Relaxed surfaces of TiTaN2 (P63/mmc)

Miller indices refer to the conventional cell with roughly a = 3.0 Å, c = 10.6 Å. A slab's termination, or an adsorbate's site, needn't be the most stable one. Unless it was free, the lattice is the bulk crystal's, which may come from another functional.

A (10-10) slab (16 N, 8 Ta and 8 Ti atoms), relaxed in r2SCAN:
32
Lattice="2.9828 0 0 0 10.45 0 0 0 26.0938" pbc="T T F"
Ta 1.491 7.838 7.704
N 0 6.467 8.342
N 0 9.208 8.342
Ti 1.491 5.295 9.305
Ti 1.491 10.38 9.305
N 0 1.23 9.973
N 0 3.995 9.973
Ta 0 7.838 10.147
Ta 1.491 2.613 10.753
N 1.491 6.48 10.946
N 1.491 9.195 10.946
Ti 0 0.017 11.796
Ti 0 5.208 11.796
N 1.491 1.279 12.563
N 1.491 3.946 12.563
Ta 1.491 7.838 12.716
Ta 0 2.613 13.378
N 0 6.504 13.531
N 0 9.171 13.531
Ti 1.491 5.242 14.298
Ti 1.491 10.433 14.298
N 0 1.255 15.148
N 0 3.97 15.148
Ta 0 7.838 15.34
Ta 1.491 2.613 15.947
N 1.491 6.455 16.121
N 1.491 9.22 16.121
Ti 0 0.07 16.789
Ti 0 5.155 16.789
N 1.491 1.242 17.752
N 1.491 3.983 17.752
Ta 0 2.613 18.389

A (10-11) slab (40 N, 20 Ta and 20 Ti atoms, net moment 1.9 μB), relaxed in r2SCAN:
80
Lattice="5.9656 0 0 1.4914 10.7646 0 0 0 27.4385" pbc="T T F"
Ti 5.97 0.092 7.694
Ta 2.98 7.959 7.866
Ta 5.964 7.956 7.864
N 4.472 6.442 8.16
N 1.491 6.458 8.151
N 1.416 1.041 8.587
N 4.552 1.04 8.588
Ti 2.991 5.108 8.849
Ti 5.961 5.124 8.834
N 1.49 9.123 8.838
N 4.474 9.06 8.845
N 1.502 3.7 9.22
N 4.465 3.699 9.209
Ta 2.984 2.098 9.623
Ta 5.966 2.211 9.706
Ti 3.007 10.148 9.83
Ti 5.939 10.148 9.824
Ta 1.491 7.418 10.249
Ta 4.474 7.357 10.271
N 2.967 5.866 10.722
N 5.982 5.864 10.716
N 2.984 0.393 11.033
N 5.965 0.368 11.06
Ti 1.495 4.413 11.243
Ti 4.472 4.427 11.242
N 2.974 8.511 11.362
N 5.973 8.51 11.361
N 2.985 3.001 11.707
N 5.965 2.995 11.738
Ta 1.495 1.491 12.198
Ta 4.472 1.495 12.195
Ti 4.476 9.535 12.4
Ti 1.489 9.519 12.456
Ta 2.983 6.777 12.74
Ta 5.966 6.779 12.742
N 1.493 5.273 13.229
N 4.473 5.274 13.235
N 2.985 10.523 13.567
N 5.963 10.52 13.575
Ti 2.986 3.833 13.745
Ti 5.963 3.833 13.693
N 1.489 7.906 13.871
N 4.476 7.909 13.864
N 1.49 2.392 14.209
N 4.476 2.392 14.204
Ta 2.983 0.886 14.696
Ta 5.966 0.889 14.698
Ti 2.985 8.911 14.983
Ti 5.964 8.895 15.038
Ta 1.488 6.174 15.24
Ta 4.476 6.17 15.244
N 2.983 4.67 15.701
N 5.964 4.664 15.732
N 1.5 9.918 16.077
N 4.467 9.919 16.078
Ti 4.476 3.239 16.196
Ti 1.488 3.253 16.195
N 2.983 7.297 16.378
N 5.964 7.272 16.406
N 2.967 1.801 16.722
N 5.981 1.8 16.717
Ta 1.492 0.247 17.19
Ta 4.475 0.308 17.167
Ti 1.467 8.281 17.609
Ti 4.5 8.281 17.614
Ta 2.983 5.455 17.733
Ta 5.965 5.567 17.815
N 1.481 3.965 18.219
N 4.483 3.966 18.229
Ti 2.987 2.541 18.605
Ti 5.957 2.557 18.59
N 2.984 9.307 18.601
N 5.966 9.369 18.594
N 1.567 6.624 18.852
N 4.396 6.625 18.85
N 1.492 1.208 19.288
N 4.476 1.223 19.278
Ta 1.494 10.471 19.573
Ta 4.475 10.474 19.574
Ti 2.979 7.573 19.745

A (20-21) slab (36 N, 18 Ta and 18 Ti atoms, net moment 1 μB), relaxed in r2SCAN with the first 30 atoms held:
72
Lattice="2.9828 0 0 1.4914 21.0591 0 0 0 28.1933" pbc="T T F"
Ta 2.983 1.748 11.77
N 1.491 10.881 12.032
N 2.983 5.59 12.245
Ti 2.983 20.108 12.305
N 1.491 13.568 12.364
N 2.983 8.276 12.577
Ta 1.491 17.41 12.839
Ti 1.491 4.235 12.945
Ta 2.983 12.119 13.052
N 2.983 0.194 13.314
N 2.983 15.961 13.527
N 2.983 2.88 13.646
Ti 1.491 9.421 13.586
N 2.983 18.648 13.859
Ta 2.983 6.722 14.12
Ti 1.491 14.606 14.227
Ta 1.491 1.431 14.334
N 2.983 10.565 14.595
N 1.491 5.273 14.809
N 2.983 13.251 14.927
Ti 1.491 19.792 14.868
N 1.491 7.96 15.141
Ta 2.983 17.093 15.402
Ti 2.983 3.918 15.509
Ta 1.491 11.802 15.616
N 2.983 20.936 15.877
N 1.491 15.645 16.091
N 1.491 2.563 16.209
Ti 2.983 9.104 16.15
N 1.491 18.331 16.423
N 2.983 8.893 7.724
Ta 1.491 18.026 7.929
N 2.983 16.577 8.393
Ti 1.491 9.807 8.495
N 2.983 19.316 8.742
Ta 2.983 7.372 9.13
Ti 1.491 15.278 9.205
N 2.983 11.163 9.493
N 1.491 5.878 9.628
N 2.983 13.895 9.742
Ti 1.491 20.375 9.853
N 1.491 8.587 10.096
Ta 2.983 17.72 10.33
Ta 1.491 12.447 10.406
Ti 2.983 4.604 10.475
N 1.491 0.497 10.739
Ti 2.983 9.771 11.031
N 1.491 16.263 10.968
N 1.491 3.239 11.077
N 1.491 18.97 11.303
Ta 1.491 7.038 11.602
Ti 2.983 14.893 11.642
Ta 2.983 1.108 16.842
Ta 1.491 6.401 16.766
Ti 2.983 14.338 16.861
N 1.491 10.244 17.157
N 2.983 4.934 17.413
N 1.491 12.954 17.49
Ti 2.983 19.415 17.573
N 2.983 7.667 17.758
Ta 1.491 16.669 17.916
Ti 1.491 3.575 17.96
Ta 2.983 11.508 18.124
N 1.491 20.603 18.489
Ti 1.491 8.86 18.62
N 2.983 2.281 18.777
N 2.983 15.378 18.819
Ta 1.491 0.833 19.264
Ti 1.491 13.987 19.256
N 2.983 9.918 19.723
N 2.983 12.652 20.064
Ta 1.491 11.201 20.527

A (10-12) slab (20 N, 10 Ta and 10 Ti atoms), relaxed in r2SCAN:
40
Lattice="2.9828 0 0 0 11.6574 0 0 0 26.8225" pbc="T T F"
N 0 7.355 7.641
N 1.491 3.934 8.52
Ta 0 5.501 8.533
Ti 1.491 8.119 8.567
N 1.491 0.929 8.843
Ti 0 2.388 8.869
Ta 0 11.049 9.282
N 1.491 6.372 9.799
N 0 8.992 10.054
Ta 1.491 4.362 10.75
N 0 2.762 10.873
Ti 1.491 1.221 11.012
Ti 0 7.151 11.039
N 0 11.377 11.348
Ta 1.491 9.77 11.484
N 0 5.223 12.093
N 1.491 7.815 12.422
Ta 0 3.206 13.029
N 1.491 1.623 13.188
Ti 0 0.105 13.411
Ti 1.491 5.933 13.411
N 1.491 10.243 13.634
Ta 0 8.66 13.794
N 1.491 4.052 14.4
N 0 6.644 14.73
Ta 1.491 2.096 15.339
N 0 0.49 15.475
Ti 0 4.716 15.784
Ti 1.491 10.645 15.81
N 0 9.104 15.95
Ta 1.491 7.505 16.072
N 0 2.875 16.769
N 1.491 5.494 17.024
Ta 0 0.817 17.541
Ti 0 9.478 17.953
N 1.491 10.937 17.979
Ti 1.491 3.747 18.256
Ta 0 6.366 18.289
N 1.491 7.932 18.302
N 0 4.511 19.181
